Relaxed point defects in AuO4Sc2Li2Cl (R-3m)

Each is one defect in a periodic cell, named by the atoms that it adds and removes. Nearby atoms may have rearranged, and its site needn't be the most stable one. Unless it was free, the lattice is the bulk crystal's, which may come from another functional.

One interstitial Sc atom (Au9Cl9Li18O36Sc19, charge +3), loosely relaxed in r2SCAN:
91
Lattice="-4.8143 -8.3387 0 4.8143 -8.3387 0 1.6048 -4.6326 14.0552" pbc="T T T"
Au -1.552 -13.92 0.009
Au -3.209 -11.066 0.008
Au -0.038 -5.577 0.01
Sc -3.214 -7.406 0.917
O 0.106 -16.616 2.006
O 1.609 -14.009 2.003
O 0.002 -11.116 2.006
O 3.218 -11.115 2.008
O -1.701 -8.277 2
O 1.612 -8.333 2.007
O -1.548 -13.921 2.059
O -3.199 -11.06 2.058
O -0.043 -5.585 2.057
Sc -1.601 -12.045 3.029
Sc 1.61 -12.025 3.043
Sc 0.02 -9.269 3.042
Sc 3.201 -9.27 3.049
Sc 1.61 -6.476 3.017
Sc 0.011 -3.706 3.015
Sc -0.05 -14.786 3.296
Sc -3.2 -9.329 3.292
Sc -1.54 -6.449 3.296
O 3.201 -12.926 4.148
O 1.609 -10.189 4.08
O 4.781 -10.198 4.149
O 0.035 -7.442 4.149
O 1.608 -4.63 4.126
O 1.608 -15.75 4.185
O 0.021 -12.928 4.156
O -1.557 -10.196 4.154
O 3.186 -7.438 4.151
Li -0.014 -11.127 5.535
Li 3.232 -11.135 5.528
Li 1.601 -8.31 5.529
Li -0.055 -16.709 5.626
Li -1.695 -13.851 5.616
Li 1.597 -13.818 5.626
Li -3.217 -11.218 5.613
Li -1.541 -8.386 5.624
Li 0.097 -5.501 5.608
Cl -0.009 -14.82 6.989
Cl -1.597 -12.039 7.043
Cl 1.61 -12.022 7.038
Cl -3.211 -9.274 6.99
Cl 0.023 -9.273 7.037
Cl 3.194 -9.273 7.011
Cl -1.593 -6.479 6.958
Cl 4.803 -12.038 7.058
Cl 1.605 -6.497 7.057
Li 1.631 -15.735 8.513
Li 0.019 -12.981 8.528
Li 3.197 -13.01 8.537
Li -1.605 -10.17 8.526
Li -0.04 -7.404 8.536
Li 1.6 -4.634 8.538
Li 1.638 -10.172 8.565
Li 4.784 -10.162 8.552
Li 3.22 -7.453 8.553
O -0.02 -16.688 9.889
O -1.603 -13.904 9.87
O 1.613 -13.907 9.872
O -3.216 -11.113 9.868
O 0.004 -11.116 9.878
O 3.204 -11.095 9.901
O 1.623 -8.354 9.901
O -1.609 -8.324 9.87
O -0.022 -5.571 9.876
Sc 1.589 -17.605 10.937
Sc -0.01 -14.837 10.938
Sc -1.61 -12.044 10.913
Sc 1.608 -12.035 10.943
Sc 4.802 -12.036 10.937
Sc 0.008 -9.265 10.942
Sc 1.605 -6.499 10.936
Sc 3.204 -14.826 10.966
Sc 3.207 -9.266 11.04
O 1.595 -4.638 11.942
O 1.589 -15.758 12.007
O -0.002 -12.976 11.954
O 3.204 -12.964 12.005
O -1.61 -10.188 11.951
O 1.583 -10.202 12.032
O 4.833 -10.205 12.03
O 0.002 -7.419 12.002
O 3.205 -7.39 12.03
Au 3.177 -18.067 13.924
Au 0.375 -13.203 13.927
Au 6.008 -13.194 13.921
Au 1.561 -15.767 14.029
Au 3.205 -12.926 14.027
Au 0.031 -7.446 14.026

One interstitial Sc atom (Au9Cl9Li18O36Sc19, charge +2, atomic moments summing to 0.8 μB), loosely relaxed in r2SCAN:
91
Lattice="-4.8143 -8.3387 0 4.8143 -8.3387 0 1.6048 -4.6326 14.0552" pbc="T T T"
Au -3.186 -11.015 0.034
Au -0.078 -5.62 0.037
Sc -2.85 -7.603 0.904
O 0.235 -16.669 1.971
O 1.716 -14.088 1.972
O -1.561 -13.908 2.045
O 0.037 -11.192 2.023
O 3.248 -11.129 2.001
O 1.707 -8.328 2.023
O -3.145 -11.047 2.096
O -0.032 -5.639 2.096
O -1.708 -8.266 2.336
Sc 0.042 -9.276 2.943
Sc 0.044 -3.725 2.982
Sc -1.571 -12.059 3.074
Sc 1.657 -12.051 3.053
Sc 3.251 -9.296 3.067
Sc 1.644 -6.495 3.056
Sc 0.004 -14.818 3.157
Sc -3.167 -9.334 3.411
Sc -1.518 -6.479 3.432
O 0.065 -12.996 4.142
O 1.637 -10.203 4.061
O 3.269 -7.441 4.137
O 3.247 -12.896 4.165
O 4.785 -10.252 4.171
O -1.489 -10.239 4.206
O 0.117 -7.477 4.194
O 1.621 -4.641 4.156
O 1.533 -15.711 4.288
Li 3.275 -11.162 5.492
Li -0.013 -11.066 5.502
Li 1.552 -8.345 5.491
Li -0.063 -16.559 5.598
Li -1.619 -13.902 5.584
Li 1.45 -13.876 5.593
Li -3.259 -11.271 5.613
Li 0.154 -5.437 5.603
Li -1.462 -8.458 5.655
Cl -3.223 -9.271 6.945
Cl -1.6 -6.472 6.882
Cl -1.604 -12.041 7.013
Cl 1.603 -12.026 6.993
Cl 3.195 -9.267 6.967
Cl 1.606 -6.505 7.023
Cl -0.025 -14.811 7.124
Cl 4.791 -12.036 7.117
Cl 0.034 -9.274 7.105
Li 1.663 -15.734 8.512
Li 3.137 -13.032 8.527
Li 0.009 -12.903 8.525
Li -1.639 -10.164 8.517
Li 4.761 -10.111 8.544
Li -0.079 -7.346 8.537
Li 1.611 -4.679 8.527
Li 1.661 -10.19 8.578
Li 3.162 -7.472 8.581
O -1.708 -13.887 9.844
O -3.285 -11.063 9.839
O -0.052 -11.066 9.843
O -1.669 -8.284 9.846
O -0.097 -16.665 9.885
O 1.578 -13.871 9.876
O 3.122 -11.052 9.893
O 1.579 -8.322 9.905
O -0.078 -5.561 9.856
Sc 1.521 -17.567 10.926
Sc -0.083 -14.786 10.919
Sc -1.683 -12.006 10.89
Sc 4.736 -12.003 10.89
Sc -0.051 -9.234 10.919
Sc 1.543 -6.468 10.949
Sc 3.149 -14.796 10.978
Sc 1.528 -12.005 10.96
Sc 3.143 -9.234 11.055
O -0.141 -12.908 11.839
O -1.674 -10.134 11.94
O 1.507 -4.601 11.935
O 1.532 -15.748 11.988
O 3.187 -12.921 11.988
O 1.51 -10.175 12.042
O 4.771 -10.182 12.006
O -0.06 -7.397 11.989
O 3.158 -7.35 12.037
Au 0.735 -13.373 13.76
Au 3.184 -18.213 13.948
Au 6.157 -13.13 13.945
Au 0 -18.526 14.047
Au 1.565 -15.882 14.032
Au 3.339 -12.874 14.031
Au 0.007 -7.421 14.016

One interstitial Au atom (Au10Cl9Li18O36Sc18, charge +1), loosely relaxed in r2SCAN:
91
Lattice="-4.8143 -8.3387 0 4.8143 -8.3387 0 1.6048 -4.6326 14.0552" pbc="T T T"
Au -1.581 -13.924 0.041
Au -4.797 -8.334 0.008
Au -3.2 -5.581 0.002
Au 0.026 -5.565 0.001
O 0.039 -16.66 2.047
O 1.606 -13.942 2.045
O -3.182 -11.165 2.038
O 3.268 -11.158 1.987
O -0.019 -11.112 2.004
O -1.575 -8.358 2.019
O 1.582 -8.33 2.014
O 0.056 -5.565 2.047
O -1.558 -13.93 2.093
Sc 1.611 -12.029 2.886
Sc 3.197 -9.285 2.874
Sc -3.179 -9.321 2.967
Sc 0.017 -9.281 3.038
Sc -1.542 -6.487 2.968
Sc 0.015 -14.834 3.094
Sc -1.576 -12.064 3.061
Sc 1.634 -6.507 3.071
Sc 0.031 -3.724 3.065
O 3.216 -12.95 4.107
O 0.069 -12.9 4.127
O -1.586 -10.204 4.143
O 1.644 -10.219 4.075
O 4.795 -10.209 4.107
O -3.061 -7.501 4.058
O 3.183 -7.52 4.121
O 0.014 -7.435 4.147
O 1.632 -4.654 4.17
Li 1.793 -13.244 5.295
Li 4.302 -8.801 5.262
Li 3.216 -11.111 5.413
Li -1.448 -8.401 5.437
Li -1.628 -13.86 5.549
Li -3.179 -11.113 5.506
Li -0.018 -11.104 5.456
Li 1.574 -8.336 5.452
Li 0.049 -5.555 5.501
Au 0.899 -15.353 5.822
Cl -1.597 -12.041 7.009
Cl 0.014 -9.272 7.032
Cl 1.619 -6.496 6.988
Cl -0.002 -3.697 6.989
Cl 1.609 -12.008 7.077
Cl -3.193 -9.322 7.121
Cl 3.187 -9.288 7.065
Cl -1.543 -6.464 7.091
Cl -0.137 -14.744 7.707
Li 3.226 -12.954 8.621
Li 0.004 -12.661 8.64
Li -1.595 -10.195 8.627
Li 1.604 -10.178 8.644
Li 4.806 -10.194 8.638
Li 2.952 -7.586 8.638
Li 0.019 -7.416 8.609
Li 1.61 -4.64 8.59
Li 1.783 -15.849 8.675
O -1.658 -13.865 9.947
O 1.662 -13.87 9.944
O -3.202 -11.123 9.925
O 0.002 -11.118 9.898
O 3.216 -11.116 9.918
O -1.606 -8.345 9.906
O 1.611 -8.348 9.896
O 0.014 -5.56 9.905
O -0.001 -16.752 9.96
Sc -0.001 -14.826 10.924
Sc 1.596 -17.617 11.048
Sc 3.213 -14.817 11.022
Sc -1.617 -12.055 11.045
Sc 1.619 -12.056 11.04
Sc 4.823 -12.048 10.996
Sc -0.001 -9.271 11
Sc 1.608 -6.474 11.031
Sc 3.225 -9.278 11.063
O 1.592 -15.741 11.988
O 0.003 -12.994 11.995
O 3.233 -12.969 12.015
O -1.589 -10.191 12.021
O 1.592 -10.193 12.02
O 0.003 -7.425 11.99
O 3.227 -7.401 12.003
O 1.59 -4.632 12.034
O 4.818 -10.221 12.055
Au -1.581 -15.766 14.042
Au 1.592 -15.749 14.019
Au 0.017 -12.989 14.031
Au 3.214 -12.969 14.039
Au 0.026 -7.435 14.013

O in place of one Li atom (Au9Cl9Li17O37Sc18, charge -1), loosely relaxed in r2SCAN:
90
Lattice="-4.8143 -8.3387 0 4.8143 -8.3387 0 1.6048 -4.6326 14.0552" pbc="T T T"
Au -1.573 -13.93 0.032
Au 1.55 -13.924 0.027
Au -0.021 -11.138 0.024
Au 3.178 -11.136 0.004
Au -1.65 -8.354 0.02
Au 1.562 -8.387 0.01
Au 4.776 -8.36 0.034
O 0.033 -5.589 1.947
O -3.205 -11.266 1.992
O 3.175 -11.167 2.035
O 1.576 -8.447 2.043
O -0.027 -16.705 2.07
O -1.515 -13.981 2.075
O 1.545 -13.978 2.065
O -0.019 -11.156 2.07
O -1.667 -8.385 2.08
Sc -3.249 -9.443 2.925
Sc -1.53 -6.478 2.906
Sc 1.633 -6.547 2.981
Sc -0.006 -3.787 3.049
Sc -1.601 -12.139 3.096
Sc 1.589 -12.105 3.056
Sc -0.028 -9.307 3.141
Sc 3.203 -9.321 3.121
Sc 0.007 -14.932 3.295
O 3.23 -13.005 4.1
O 4.791 -10.366 4.083
O -1.668 -10.265 4.133
O -0.002 -7.407 4.08
O 3.07 -7.445 4.142
O 1.588 -4.739 4.115
O -0.03 -12.976 4.221
O 1.588 -10.255 4.185
O 1.88 -15.192 4.431
O 1.071 -16.439 4.48
Li 0.009 -5.623 5.411
Li -1.669 -13.91 5.548
Li 0.011 -11.163 5.504
Li 3.264 -11.043 5.49
Li -3.298 -10.831 5.514
Li 1.736 -8.276 5.513
Li -1.884 -8.229 5.6
Li 1.612 -13.778 5.672
Cl -0.026 -9.219 6.919
Cl -1.631 -12.013 7.011
Cl 0.008 -3.699 6.969
Cl -0.006 -14.786 7.056
Cl 3.229 -14.769 7.149
Cl 1.609 -11.977 7.111
Cl 3.235 -9.24 7.056
Cl 1.591 -6.468 7.087
Cl 1.614 -17.591 7.277
Li -0.058 -12.975 8.533
Li 4.767 -10.22 8.541
Li 1.591 -10.047 8.497
Li 3.268 -7.403 8.512
Li 1.561 -15.671 8.56
Li 3.273 -12.903 8.582
Li -1.533 -10.194 8.554
Li -0.008 -7.448 8.565
Li 1.589 -4.569 8.565
O -0.027 -16.66 9.927
O -1.62 -13.881 9.916
O 1.577 -13.908 9.921
O -3.239 -11.149 9.944
O -0.051 -11.111 9.904
O 3.224 -11.131 9.905
O -1.6 -8.331 9.934
O 1.561 -8.347 9.886
O -0.024 -5.537 9.926
Sc 1.585 -17.602 10.976
Sc -0.022 -14.82 11.021
Sc 3.187 -14.823 11.013
Sc -1.633 -12.044 11.026
Sc 1.58 -12.046 10.953
Sc -0.031 -9.263 11.021
Sc 3.194 -9.263 10.973
Sc 1.58 -6.479 10.97
Sc 4.798 -12.044 11.058
O 1.582 -15.758 12.023
O -0.01 -12.961 12.022
O 3.165 -12.966 12.016
O -1.637 -10.187 12.028
O 1.592 -10.202 11.958
O 4.791 -10.172 12.025
O -0.01 -7.404 12.01
O 3.17 -7.415 11.985
O 1.588 -4.655 12.039
Au 1.608 -10.215 13.982
Au 3.191 -7.469 14.017

O in place of one Li atom (Au9Cl9Li17O37Sc18, charge -3), loosely relaxed in r2SCAN:
90
Lattice="-4.8143 -8.3387 0 4.8143 -8.3387 0 1.6048 -4.6326 14.0552" pbc="T T T"
Au 3.189 -11.069 0.095
Au 1.628 -8.378 0.109
Au 4.804 -8.338 0.099
O -3.132 -11.139 1.909
O 0.016 -5.577 1.918
O -1.577 -13.888 1.954
O 1.573 -13.908 1.999
O -0.041 -11.147 1.988
O -1.582 -8.36 1.987
O -0.023 -16.697 2.144
O 3.202 -11.086 2.122
O 1.648 -8.39 2.142
Sc 0.035 -3.707 2.941
Sc -1.607 -12.063 3.033
Sc 1.597 -12.046 3.026
Sc -3.199 -9.275 3.038
Sc -1.593 -6.484 2.963
Sc 1.622 -6.506 3
Sc -0.011 -14.854 3.094
Sc 0.019 -9.28 3.073
Sc 3.256 -9.289 3.575
O 0.322 -2.085 4.026
O 1.711 -15.699 4.098
O -0.025 -12.992 4.149
O 3.241 -13.01 4.109
O 1.315 -10.397 4.092
O -1.609 -10.212 4.136
O -0.059 -7.348 4.091
O 3.158 -7.122 4.133
O 1.607 -4.656 4.089
Li -0.02 -5.588 5.319
Li 1.619 -14.025 5.415
Li -1.568 -13.895 5.361
Li 0.018 -11.103 5.372
Li -3.243 -11.018 5.378
O 3.275 -9.457 5.398
Li -1.666 -8.243 5.404
Li 3.269 -11.213 5.603
Li 2.166 -8.258 5.964
Cl 0.057 -9.197 6.93
Cl 1.605 -17.563 7.005
Cl -0.019 -14.849 6.996
Cl 1.615 -12.064 6.999
Cl 0.021 -3.706 7.041
Cl 3.221 -14.798 7.096
Cl -1.584 -12.002 7.072
Cl 1.583 -6.393 7.082
Cl 3.172 -9.257 8.085
Li 1.522 -15.771 8.536
Li 0.055 -13.037 8.513
Li 1.236 -10.384 8.475
Li 5.14 -10.328 8.492
Li -1.588 -10.044 8.486
Li 3.223 -7.022 8.543
Li 3.223 -12.874 8.624
Li 0.055 -7.44 8.617
Li 1.58 -4.584 8.63
O 0.176 -16.55 9.942
O -1.614 -13.873 9.901
O 1.604 -13.858 9.921
O -3.228 -11.11 9.903
O 0.019 -11.077 9.896
O -1.582 -8.325 9.917
O 3.23 -11.319 9.991
O 1.413 -8.183 9.988
O 0.02 -5.515 9.975
Sc 3.201 -9.243 10.651
Sc -1.605 -12.018 10.948
Sc 1.604 -17.563 11.027
Sc 0.02 -14.81 11.041
Sc 3.215 -14.795 10.974
Sc 1.627 -12.03 11.062
Sc 4.793 -12.03 11.126
Sc 0.003 -9.214 11.072
Sc 1.581 -6.466 11.11
O 1.678 -10.127 11.909
O 4.757 -10.112 11.924
O 3.221 -7.465 11.903
O 1.647 -15.709 12.015
O -0.026 -12.934 11.989
O -1.612 -10.195 11.994
O 3.195 -13.002 12.103
O -0.051 -7.365 12.096
O 1.648 -4.586 12.075
Au -1.566 -15.779 13.946
Au 1.648 -10.165 13.95
Au -0.01 -18.498 13.979
Au 3.187 -18.534 14.037
Au 1.607 -15.748 14.041
Au 0 -12.965 14.026

O in place of one Li atom (Au9Cl9Li17O37Sc18, charge -2, atomic moments summing to 0.8 μB), loosely relaxed in r2SCAN:
90
Lattice="-4.8143 -8.3387 0 4.8143 -8.3387 0 1.6048 -4.6326 14.0552" pbc="T T T"
Au -0.006 -16.668 0.078
Au 3.198 -11.066 0.078
Au 1.632 -8.366 0.09
O -3.14 -11.117 1.944
O 0.032 -5.556 1.938
O -1.572 -13.895 1.986
O 1.577 -13.902 2.004
O -0.029 -11.129 2.011
O -1.587 -8.338 1.989
O -0.034 -16.697 2.125
O 3.209 -11.06 2.118
O 1.672 -8.393 2.131
Sc -1.6 -12.054 3.039
Sc 1.594 -12.059 3.008
Sc -3.196 -9.251 3.049
Sc -1.585 -6.466 2.968
Sc 1.628 -6.5 3.015
Sc 0.053 -3.697 2.954
Sc 0 -14.854 3.101
Sc -0.003 -9.242 3.06
Sc 3.251 -9.286 3.395
O 1.712 -15.688 4.098
O -0.013 -12.989 4.145
O 3.247 -12.98 4.113
O 1.342 -10.352 4.081
O -1.61 -10.192 4.131
O -0.046 -7.337 4.086
O 1.615 -4.647 4.098
O 0.25 -2.006 4.05
O 3.174 -7.23 4.153
O 2.963 -9.74 5.319
Li -1.57 -13.902 5.404
Li 0.033 -11.082 5.406
Li -3.247 -11.005 5.404
Li -1.673 -8.254 5.434
Li 0.003 -5.629 5.363
Li 1.585 -14.048 5.45
Li 3.271 -11.513 5.509
Li 2.151 -8.281 5.975
Cl 0.058 -9.194 6.935
Cl 1.603 -17.56 7.002
Cl -0.025 -14.853 6.992
Cl 1.605 -12.075 7.014
Cl 0.027 -3.7 7.035
Cl 3.224 -14.796 7.081
Cl -1.584 -11.996 7.052
Cl 1.588 -6.394 7.068
Cl 3.2 -9.237 7.993
Li 0.04 -13.031 8.524
Li 1.277 -10.366 8.486
Li 5.137 -10.326 8.511
Li -1.583 -10.052 8.5
Li 1.528 -15.764 8.552
Li 3.226 -12.875 8.628
Li 0.052 -7.43 8.624
Li 3.219 -7.025 8.559
Li 1.59 -4.582 8.629
O 0.166 -16.552 9.949
O -1.608 -13.867 9.901
O 1.609 -13.856 9.923
O -3.223 -11.1 9.905
O 0.023 -11.069 9.896
O -1.579 -8.316 9.917
O 3.231 -11.282 9.979
O 1.445 -8.191 9.977
O 0.021 -5.51 9.964
Sc 3.213 -9.233 10.666
Sc 1.611 -17.557 11.036
Sc 0.025 -14.801 11.048
Sc 3.218 -14.79 10.975
Sc -1.599 -12.009 10.95
Sc 1.628 -12.021 11.056
Sc 4.8 -12.02 11.115
Sc 0.008 -9.211 11.064
Sc 1.588 -6.457 11.1
O 1.682 -10.119 11.92
O 4.764 -10.109 11.943
O 3.224 -7.453 11.922
O 1.649 -15.703 12.025
O -0.02 -12.924 11.994
O -1.603 -10.187 12
O 3.2 -12.987 12.093
O -0.039 -7.363 12.087
O 1.649 -4.579 12.067
Au -0.004 -18.496 13.998
Au 3.196 -18.527 14.038
Au -1.57 -15.764 13.966
Au 0.003 -12.949 14.026
Au 1.657 -10.153 13.961
Au 1.609 -15.736 14.051

O in place of one Sc atom (Au9Cl9Li18O37Sc17, charge -1), loosely relaxed in r2SCAN:
90
Lattice="-4.8143 -8.3387 0 4.8143 -8.3387 0 1.6048 -4.6326 14.0552" pbc="T T T"
Au 1.59 -13.871 -0.001
Au -1.61 -8.358 0.01
Au -4.787 -8.343 0.027
Au 1.617 -8.301 0.026
Au -0.016 -5.559 0.021
Au -1.539 -2.788 0.039
O -1.653 -13.954 1.944
O 0.357 -10.91 1.917
O 1.622 -13.886 2.02
O -3.168 -11.234 1.972
O -1.611 -8.338 2.043
O 0.056 -16.672 2.061
O 3.318 -11.126 2.075
O 1.638 -8.279 2.057
O -0.002 -5.531 2.055
O -2.009 -11.825 2.442
Sc 3.24 -9.249 3.024
Sc -0.016 -14.716 3.088
Sc 1.564 -12.029 3.065
Sc -0.008 -9.292 3.081
Sc -1.59 -6.478 3.075
Sc 1.6 -6.416 3.141
Sc -3.141 -9.218 3.207
Sc -0.009 -3.776 3.259
O 1.607 -15.725 4.164
O 0.188 -13.052 4.242
O 3.185 -12.986 4.196
O 1.654 -10.165 4.192
O 4.877 -10.196 4.166
O -0.009 -7.405 4.169
O 3.236 -7.385 4.165
O -1.573 -9.929 4.3
O 1.36 -4.789 4.375
Li -1.639 -13.729 5.348
Li -0.192 -11.208 5.294
Li 1.585 -13.85 5.436
Li -3.111 -11.194 5.394
Li -0.025 -16.598 5.493
Li 3.087 -11.09 5.519
Li -1.519 -8.352 5.494
Li 1.603 -8.378 5.473
Li 0.029 -5.61 5.535
Cl 1.594 -17.602 7.046
Cl -1.621 -12.042 7.044
Cl 3.212 -9.261 7.043
Cl -0.018 -14.808 7.064
Cl 3.194 -14.827 7.055
Cl 1.574 -12.036 7.072
Cl 4.788 -12.036 7.074
Cl 0.009 -9.281 7.079
Cl 1.608 -6.507 7.094
Li 1.584 -15.755 8.513
Li -0.012 -12.961 8.547
Li 3.172 -12.963 8.536
Li -1.611 -10.183 8.532
Li 4.824 -10.191 8.522
Li -0.015 -7.428 8.542
Li 3.211 -7.414 8.539
Li 1.584 -4.637 8.53
Li 1.6 -10.201 8.552
O -0.007 -16.697 9.895
O -1.61 -13.909 9.914
O 1.61 -13.905 9.917
O -3.209 -11.141 9.908
O -0.006 -11.134 9.929
O 3.195 -11.143 9.915
O -1.598 -8.354 9.918
O 1.602 -8.362 9.922
O -0.004 -5.581 9.924
Sc 1.6 -17.621 10.978
Sc 0 -14.835 10.976
Sc 3.207 -14.844 11.009
Sc -1.613 -12.065 11.008
Sc 1.595 -12.064 11.016
Sc 4.811 -12.07 10.991
Sc -0.003 -9.278 11.012
Sc 3.205 -9.296 10.979
Sc 1.594 -6.501 10.998
O 1.584 -15.775 11.985
O -0.009 -12.999 12.016
O 3.207 -12.986 12.027
O -1.62 -10.202 12.012
O 1.604 -10.209 12.022
O 4.816 -10.218 11.992
O 0.003 -7.427 12.032
O 3.215 -7.441 11.985
O 1.6 -4.654 12.021
Au 1.709 -15.666 14.018
Au 4.818 -10.323 14.028
Au 3.208 -7.525 14.008

O in place of one Sc atom (Au9Cl9Li18O37Sc17, charge -3), loosely relaxed in r2SCAN:
90
Lattice="-4.8143 -8.3387 0 4.8143 -8.3387 0 1.6048 -4.6326 14.0552" pbc="T T T"
Au 0.003 -16.613 0.039
Au 1.553 -13.858 0.05
Au 3.213 -11.097 0.005
Au -1.652 -8.289 0.009
Au 3.169 -5.551 0.036
Au -0.047 -5.513 0.032
Au -3.227 -11.087 0.081
O -1.621 -13.904 2.044
O 3.277 -11.083 2.022
O 0.079 -10.975 1.959
O 1.589 -8.263 1.985
O -1.641 -8.245 2.024
O -0.046 -5.479 2.049
O 0.051 -16.573 2.07
O 1.555 -13.821 2.096
O -3.221 -11.058 2.105
Li -1.544 -11.987 2.604
Sc 1.636 -11.896 2.999
Sc -0.026 -9.214 3.043
Sc 3.231 -9.193 2.975
Sc -0.074 -14.731 3.126
Sc -1.635 -6.419 3.1
Sc 1.586 -6.407 3.057
Sc -3.159 -9.267 3.179
Sc 0.108 -3.655 3.212
O -0.153 -12.435 3.995
O 1.667 -10.073 4.104
O 3.128 -7.467 4.14
O 1.621 -15.701 4.21
O 3.144 -12.899 4.186
O 4.734 -10.086 4.152
O -1.534 -9.835 4.228
O -0.036 -7.345 4.158
O 1.382 -4.811 4.278
O -0.147 -13.633 4.879
Li 3.174 -11.082 5.426
Li -0.591 -11.041 5.351
Li 1.673 -8.369 5.354
Li -1.606 -8.315 5.421
Li 0.011 -5.56 5.445
Li -0.033 -16.727 5.468
Li -1.97 -13.619 5.484
Li 1.586 -14.021 5.585
Cl 1.54 -12.053 7.007
Cl 3.204 -14.842 7.096
Cl 4.761 -12.061 7.104
Cl -3.225 -9.304 7.051
Cl -0.011 -9.285 7.059
Cl 3.174 -9.292 7.067
Cl 1.584 -6.532 7.07
Cl -1.653 -12.07 7.229
Cl -0.022 -14.921 7.295
Li 1.629 -15.876 8.532
Li 0.03 -12.987 8.523
Li 3.121 -12.922 8.494
Li 1.57 -10.253 8.535
Li -1.65 -10.162 8.527
Li 4.831 -10.205 8.507
Li 1.501 -4.688 8.536
Li 3.132 -7.459 8.598
Li 0.006 -7.449 8.558
O 1.573 -13.861 9.922
O -3.256 -11.097 9.941
O -0.021 -11.1 9.934
O 3.151 -11.106 9.927
O -1.642 -8.346 9.907
O 1.573 -8.324 9.936
O -0.007 -5.559 9.925
O -0.045 -16.701 9.956
O -1.667 -13.912 9.964
Sc 1.561 -17.606 11.043
Sc -0.043 -14.823 10.991
Sc 3.172 -14.815 10.968
Sc -1.643 -12.039 10.987
Sc 1.563 -12.039 11.031
Sc 4.775 -12.034 10.992
Sc -0.041 -9.262 11.014
Sc 3.172 -9.261 11.033
Sc 1.572 -6.481 11.066
O 1.574 -15.734 11.979
O -0.048 -12.97 12.007
O 3.182 -12.974 11.984
O -1.638 -10.191 12.031
O 1.56 -10.18 12.026
O 4.769 -10.197 12.027
O -0.059 -7.408 12.007
O 1.564 -4.607 12.025
O 3.186 -7.41 12.053
Au 1.618 -15.674 14.025
Au 3.179 -12.927 14.031

O in place of one Sc atom (Au9Cl9Li18O37Sc17, charge -2, atomic moments summing to 0.9 μB), loosely relaxed in r2SCAN:
90
Lattice="-4.8143 -8.3387 0 4.8143 -8.3387 0 1.6048 -4.6326 14.0552" pbc="T T T"
Au -4.79 -8.358 0.047
Au -1.608 -8.354 0.013
Au 1.614 -8.347 0.042
Au -3.198 -5.572 0.006
Au 0.009 -5.552 0.016
Au -1.584 -2.794 0.043
O -3.292 -11.074 1.903
O -1.588 -14.165 1.975
O 1.65 -13.915 2.039
O 0.263 -10.983 1.964
O 0.077 -16.719 2.089
O 3.294 -11.146 2.088
O -1.605 -8.358 2.052
O 1.631 -8.342 2.085
O 0.022 -5.536 2.056
O -2.139 -11.723 2.328
Sc 3.244 -9.272 3.036
Sc -0.008 -14.753 3.073
Sc 1.555 -12.056 3.069
Sc -0.006 -9.317 3.09
Sc -1.567 -6.501 3.079
Sc 1.652 -6.438 3.099
Sc -3.132 -9.224 3.243
Sc 0.006 -3.779 3.247
O 1.644 -15.739 4.202
O 3.221 -13.001 4.201
O 1.651 -10.196 4.207
O 4.877 -10.217 4.203
O 0.009 -7.413 4.183
O 3.245 -7.43 4.21
O 0.206 -13.075 4.266
O -1.563 -9.943 4.329
O 1.406 -4.781 4.342
Li -1.608 -13.742 5.321
Li -0.166 -11.223 5.29
Li 1.598 -13.877 5.426
Li -3.087 -11.2 5.379
Li 1.616 -8.358 5.446
Li -0.047 -16.607 5.495
Li 3.112 -11.098 5.497
Li -1.514 -8.346 5.478
Li 0.053 -5.621 5.492
Cl -1.61 -12.043 7.043
Cl 1.599 -17.603 7.059
Cl -0.006 -14.809 7.077
Cl 3.209 -14.823 7.061
Cl 1.592 -12.042 7.081
Cl 4.802 -12.038 7.07
Cl 0.014 -9.279 7.082
Cl 3.21 -9.268 7.059
Cl 1.614 -6.496 7.098
Li 1.603 -15.762 8.527
Li -0.012 -12.948 8.549
Li -1.608 -10.176 8.54
Li 4.837 -10.196 8.535
Li -0.01 -7.436 8.542
Li 3.218 -7.41 8.528
Li 1.591 -4.618 8.542
Li 3.201 -12.961 8.559
Li 1.587 -10.199 8.555
O -0.004 -16.684 9.878
O -1.619 -13.878 9.896
O 1.608 -13.889 9.913
O -3.22 -11.128 9.915
O -0.011 -11.124 9.922
O 3.197 -11.132 9.914
O -1.607 -8.339 9.916
O 1.579 -8.348 9.901
O -0.019 -5.553 9.923
Sc 1.591 -17.605 10.999
Sc -0.001 -14.819 10.961
Sc 3.198 -14.827 11.025
Sc -1.62 -12.048 11.016
Sc 1.593 -12.045 11.022
Sc 4.802 -12.045 11.031
Sc -0.011 -9.266 11.017
Sc 3.197 -9.278 10.965
Sc 1.579 -6.479 10.978
O 3.203 -7.414 11.918
O 1.572 -15.757 11.982
O -0.012 -12.985 12.007
O 3.196 -12.973 12.027
O -1.62 -10.193 12.006
O 1.602 -10.189 12.012
O 4.796 -10.172 11.987
O -0.005 -7.413 12.021
O 1.595 -4.643 12.025
Au 3.122 -7.355 13.924
Au 1.671 -15.723 14.037
Au 4.815 -10.254 14.047
